Relaxed point defects in BaWS4 (Pnna)

Each is one defect in a periodic cell, named by the atoms that it adds and removes. Nearby atoms may have rearranged, and its site needn't be the most stable one. Unless it was free, the lattice is the bulk crystal's, which may come from another functional.

One W vacancy (Ba12S48W11), relaxed in r2SCAN:
71
Lattice="-7.1678 0 9.8006 -14.3355 -10.0867 9.8006 -7.1678 -10.0867 29.4018" pbc="T T T"
Ba -4.893 -2.277 7.335
S -7.26 -4.451 8.087
S -5.79 -1.935 10.449
S -7.112 -5.654 11.613
S -10.711 -4.996 11.676
Ba -8.354 -2.713 12.133
Ba -9.431 -7.786 12.59
S -14.152 -10.049 12.786
W -12.524 -5.279 12.891
W -5.382 -5.281 12.924
S -12.197 -7.056 14.122
S -5.807 -3.497 14.102
S -9.394 -3.053 15.308
S -15.682 -6.609 15.372
S -8.483 -6.563 15.407
S -14.437 -10.137 16.602
S -17.964 -9.471 16.571
W -8.975 -4.782 16.573
Ba -13.131 -7.331 17.337
S -10.758 -5.139 17.815
W -16.22 -9.838 17.868
S -7.252 -4.383 17.886
S -16.649 -11.633 19.018
S -8.583 -8.091 19.071
S -15.857 -8.113 19.164
S -12.133 -8.543 20.277
S -19.741 -10.291 21.279
W -12.553 -10.332 21.454
S -10.766 -4.99 21.463
Ba -15.647 -12.846 21.922
Ba -9.521 -7.813 22.191
S -18.086 -10.598 22.473
S -10.796 -10.716 22.73
S -14.316 -10.042 22.746
S -12.16 -7.032 23.98
S -16.548 -13.038 25.061
S -17.867 -9.444 26.279
S -10.673 -9.396 26.302
S -14.353 -10.148 26.376
Ba -19.21 -12.318 26.812
Ba -13.102 -7.281 27.134
S -17.9 -15.167 27.534
W -16.15 -9.832 27.609
W -8.911 -9.828 27.554
S -16.613 -11.607 28.788
S -20.141 -12.056 29.98
S -12.852 -12.059 29.957
S -11.976 -8.538 29.983
S -21.413 -15.733 31.137
S -17.896 -15.001 31.206
W -12.457 -10.292 31.19
Ba -15.517 -12.817 31.706
W -19.681 -15.361 32.445
S -14.264 -9.948 32.401
S -10.752 -10.65 32.539
S -19.246 -17.144 33.645
S -20.156 -13.626 33.68
S -12.971 -13.593 33.685
S -22.856 -16.567 34.852
S -16.494 -13.171 34.856
S -14.367 -10.168 36.015
W -16.131 -14.906 36.136
W -23.301 -14.81 36.075
Ba -19.132 -12.314 36.592
Ba -20.293 -17.323 36.656
S -17.94 -15.199 37.361
S -21.564 -14.463 37.383
S -16.533 -11.609 38.523
S -22.723 -18.192 38.615
S -21.386 -15.705 40.919
Ba -23.706 -17.89 41.722
